Relaxed point defects in SrSiO3 (P-1)

Each is one defect in a periodic cell, named by the atoms that it adds and removes. Nearby atoms may have rearranged, and its site needn't be the most stable one. Unless it was free, the lattice is the bulk crystal's, which may come from another functional.

N in place of one O atom (NO35Si12Sr12, charge +1, atomic moments summing to 1.5 μB), loosely relaxed in r2SCAN:
60
Lattice="-0.7724 5.675 8.0783 7.2758 7.552 0.0144 -7.3227 7.5841 -0.01" pbc="T T T"
Sr -0.272 5.695 0.024
Sr -0.225 13.247 0.005
O 4.974 9.339 0.588
O -2.338 9.413 0.588
Si 3.127 5.865 0.738
Si -4.202 5.747 0.802
O 4.699 5.641 0.878
O -2.596 5.689 0.863
N 2.465 4.476 1.638
O 0.026 11.355 1.628
O 0.088 15.101 1.645
O 0.021 3.762 1.675
O 2.737 7.101 1.747
O 0.129 7.539 1.651
O 2.595 11.95 1.684
O -4.593 7.043 1.783
O -5.482 9.48 2.14
O 1.818 9.502 2.163
Si 1.399 11.088 2.431
Sr 4.899 11.222 2.425
Si 1.348 3.404 2.503
Si -5.845 7.871 2.465
Si 1.464 7.913 2.476
Sr -2.234 11.231 2.458
Sr -2.191 7.543 2.585
Sr 5.142 7.55 2.631
O -2.223 5.561 4.01
O 1.452 7.636 4.04
O -5.844 11.364 4.019
O 1.388 11.367 3.998
O -2.269 13.14 4.023
O -2.185 9.445 4.077
O 5.101 9.45 4.078
O 1.364 15.242 4.056
Sr -5.891 13.273 5.523
Sr 1.379 13.269 5.473
Sr 1.51 9.544 5.621
Si -2.211 9.73 5.647
Si -2.29 12.911 5.602
Si 5.026 12.889 5.6
Si -2.234 17.302 5.64
Sr -5.769 9.558 5.702
O -2.654 11.312 5.922
O 4.668 11.298 5.946
O 3.791 13.74 6.313
O -3.507 13.783 6.321
O -0.89 5.685 6.394
O -3.406 8.847 6.379
O -0.926 13.239 6.407
O -3.445 16.44 6.369
O -0.856 17.017 6.432
O -0.832 9.474 6.451
O 1.793 15.101 7.221
O -5.514 15.157 7.219
Si -3.902 15.105 7.268
Si 3.402 15.051 7.273
O -5.774 11.465 7.49
O 1.533 11.475 7.454
Sr -0.579 7.533 8.004
Sr -0.585 15.114 8.025

N in place of one O atom (NO35Si12Sr12, atomic moments summing to 0.7 μB), loosely relaxed in r2SCAN:
60
Lattice="-0.7724 5.675 8.0783 7.2758 7.552 0.0144 -7.3227 7.5841 -0.01" pbc="T T T"
Sr -0.251 13.255 0.015
Sr -0.215 5.666 0.061
O -2.323 9.374 0.558
O 4.968 9.355 0.559
Si -4.209 5.748 0.811
Si 3.116 5.79 0.801
O -2.601 5.689 0.865
O 4.726 5.731 0.871
O -0.031 3.706 1.65
O 0.023 11.357 1.622
O 0.086 15.079 1.65
N 2.57 4.415 1.701
O 0.127 7.54 1.666
O 2.591 11.955 1.703
O -4.597 7.054 1.782
O 2.741 7.112 1.754
O -5.523 9.48 2.168
O 1.81 9.507 2.157
Si 1.387 11.088 2.438
Sr -2.298 11.239 2.403
Sr 4.919 11.205 2.427
Si 1.351 3.474 2.456
Si -5.857 7.882 2.475
Si 1.477 7.909 2.477
Sr 5.139 7.548 2.6
Sr -2.192 7.564 2.568
O -2.205 5.574 4
O 1.455 7.649 4.049
O -5.938 11.372 4.011
O 1.383 11.359 4.008
O -2.222 13.135 4.025
O 5.076 9.431 4.078
O -2.19 9.459 4.063
O 1.363 15.202 4.064
Sr 1.38 13.235 5.506
Sr -5.907 13.261 5.505
Sr -5.793 9.563 5.647
Sr 1.509 9.559 5.643
Si -2.21 9.732 5.634
Si -2.268 12.9 5.601
Si 5.03 12.893 5.589
Si -2.243 17.298 5.634
O -2.646 11.31 5.926
O 4.668 11.3 5.923
O -3.421 8.856 6.35
O -3.504 13.778 6.281
O 3.79 13.751 6.283
O -0.894 5.685 6.393
O -0.84 9.45 6.445
O -0.92 13.232 6.432
O -3.453 16.441 6.375
O -0.869 17.01 6.432
O -5.51 15.132 7.204
Si -3.899 15.084 7.248
O 1.788 15.109 7.204
Si 3.398 15.058 7.248
O 1.55 11.443 7.479
O -5.776 11.453 7.495
Sr -0.57 7.514 8.039
Sr -0.577 15.106 8.041

N in place of one O atom (NO89Si30Sr30, charge -1), relaxed in r2SCAN:
150
Lattice="-0.7255 -9.461 8.0739 -8.0716 5.6911 8.0662 -13.8495 1.9252 -8.1004" pbc="T T T"
O -13.737 1.851 -6.425
O -11.149 1.366 -6.28
Si -12.401 2.222 -5.583
O -12.462 1.952 -4.014
O -16.078 3.785 -4.016
Si -16.071 -0.31 -2.47
Si -8.767 -0.299 -2.505
Sr -12.411 0.001 -2.546
Si -16.062 4.087 -2.454
Sr -12.288 -3.636 -2.38
O -9.135 -1.899 -2.201
O -17.315 0.568 -1.8
O -9.994 0.578 -1.82
O -7.418 0.028 -1.672
O -17.276 3.237 -1.71
O -14.646 -3.761 -1.636
O -14.73 0.026 -1.638
O -14.697 3.8 -1.644
O -12.009 1.918 -0.885
Si -10.401 1.88 -0.853
Si -17.71 1.875 -0.837
O -12.233 -1.688 -0.658
O -4.989 -1.808 -0.565
O -19.627 5.788 -0.58
Sr -14.332 -5.671 -0.007
Sr -7.533 -1.863 0.031
Sr -14.367 1.894 -0.043
Sr -7.085 1.89 -0.049
Sr -14.694 -1.899 0.101
O -16.901 1.85 0.548
O -9.581 1.874 0.527
O -17.168 -1.845 0.845
Si -11.49 -1.815 0.793
O -9.851 -1.792 0.813
Si -4.191 -1.841 0.826
O -17.211 5.73 0.846
Si -18.821 5.765 0.81
O -2.582 -1.888 0.879
O -7.225 -3.771 1.629
O -7.16 0.009 1.647
O -14.546 3.839 1.618
O -14.627 -3.855 1.654
O -4.642 -3.188 1.712
N -12.002 -3.124 1.68
O -11.831 -0.384 1.675
O -14.45 0.029 1.663
O -19.259 4.403 1.684
O -11.966 4.429 1.708
O -4.578 -0.53 1.792
O -20.049 1.956 2.121
O -12.758 1.987 2.148
O -12.787 -5.657 2.191
O -5.438 1.933 2.152
Si -13.182 -4.012 2.422
Si -5.86 -4.048 2.438
Sr -16.889 -3.88 2.405
Sr -2.274 -3.888 2.439
Sr -9.675 -3.838 2.356
Si -13.069 0.37 2.444
Si -20.467 3.539 2.419
Si -13.179 3.56 2.428
Sr -16.89 3.724 2.401
Sr -9.603 3.694 2.392
Sr -9.472 -7.526 2.542
Sr -16.757 0.025 2.53
Sr -9.492 0.006 2.528
Si -5.815 0.34 2.477
Sr -2.171 -0.02 2.587
O -9.464 -5.64 4.036
O -13.322 -3.807 4.022
O -5.854 -3.771 4.009
O -16.766 -1.95 3.977
O -9.418 -1.948 4.008
O -20.468 0.143 4.037
O -13.094 0.12 4.021
O -16.781 1.914 4.034
O -9.487 1.909 4.047
O -20.474 3.809 3.987
O -13.195 3.832 4
O -16.776 5.637 3.987
O -5.842 -7.466 4.055
O -2.161 -5.68 4.091
O -2.174 -1.998 4.053
O -5.865 0.105 4.052
Sr -13.149 -1.886 5.427
Sr -5.864 -1.878 5.5
Sr -20.465 -1.841 5.477
Sr -13.191 5.706 5.499
Sr -13.08 -5.569 5.609
Si -9.475 -5.369 5.604
Si -16.81 -2.185 5.55
Si -9.501 -2.192 5.575
Sr -13.071 2.012 5.626
Si -16.793 2.202 5.602
Si -9.5 2.182 5.616
Sr -5.743 -5.561 5.658
Si -2.168 -5.401 5.664
Sr -5.777 2.002 5.661
O -17.185 -3.779 5.88
O -9.881 -3.782 5.899
O -2.601 -3.825 5.946
O -9.916 3.768 5.903
O -18.053 -1.329 6.236
O -10.691 -6.227 6.331
O -10.749 -1.337 6.26
O -17.994 1.331 6.338
O -10.709 1.32 6.349
O -3.38 -6.276 6.381
O -8.105 -5.657 6.416
O -8.162 -1.862 6.423
O -15.462 -1.842 6.375
O -15.419 1.925 6.404
O -8.13 1.898 6.424
O -5.441 -7.58 7.199
O -20.053 -0.004 7.163
Si -18.446 -0.028 7.213
O -12.764 -0.001 7.177
Si -11.156 -0.037 7.227
O -5.47 -0.014 7.211
Si -3.831 -7.632 7.251
O -13.047 -3.672 7.499
O -5.739 -3.692 7.513
Sr -15.123 0.014 8.017
Sr -7.831 -0.007 8.041
Sr -8.263 -3.758 8.1
Sr -15.564 -3.728 8.076
Sr -8.296 3.805 8.105
O -3.037 -7.689 8.64
O -17.629 -0.077 8.592
O -10.353 -0.063 8.618
Si -12.239 -3.694 8.883
O -10.629 -3.739 8.932
Si -4.925 -3.724 8.899
O -7.966 -5.669 9.71
O -15.216 -1.88 9.72
O -7.917 -1.902 9.738
O -7.993 1.894 9.717
O -5.392 -5.074 9.775
O -12.624 -2.384 9.851
O -5.327 -2.42 9.87
O -13.504 0.058 10.225
Si -6.591 -5.945 10.51
Si -13.87 -1.536 10.546
Sr -10.226 -1.874 10.645
Si -6.566 -1.558 10.562
O -6.597 -5.667 12.08
O -10.21 -3.863 12.079
Si -10.268 -4.098 13.654
O -11.514 -3.24 14.336
O -8.924 -3.761 14.486
